Relaxed crystal structures

KCo2As2 (I4/mmm), relaxed in r2SCAN+rVV10:
{"group": "I4/mmm", "cell": {"a": 3.724, "c": 13.499}, "sites": [["K", "2a", 0, 0, 0], ["Co", "4d", 0, 0.5, 0.25], ["As", "4e", 0, 0, 0.3477]]}

K2Zn3SiAs4 (C222), relaxed in r2SCAN+rVV10:
{"group": "C222", "cell": {"a": 5.682, "b": 14.171, "c": 5.659}, "sites": [["K", "4k", 0.25, 0.25, 0.7456], ["Si", "2a", 0, 0, 0], ["Zn", "2b", 0, 0.5, 0], ["Zn", "2c", 0.5, 0, 0.5], ["Zn", "2d", 0, 0, 0.5], ["As", "8l", 0.2346, 0.1067, 0.2344]]}

K2Be3SiAs4 (Cm), relaxed in r2SCAN+rVV10:
{"group": "Cm", "cell": {"a": 14.681, "b": 3.758, "c": 7.572, "beta": 104.95}, "sites": [["K", "2a", 0.25, 0, 0.375], ["K", "2a", 0.2518, 0, 0.8638], ["Si", "2a", -0.0082, 0, -0.0094], ["Be", "2a", 0.0167, 0, 0.5029], ["Be", "2a", 0.5021, 0, 0.2723], ["Be", "2a", 0.5035, 0, 0.72], ["As", "2a", 0.5974, 0, 0.0436], ["As", "2a", 0.6058, 0, 0.5468], ["As", "2a", 0.904, 0, 0.2076], ["As", "2a", 0.9054, 0, 0.6859]]}
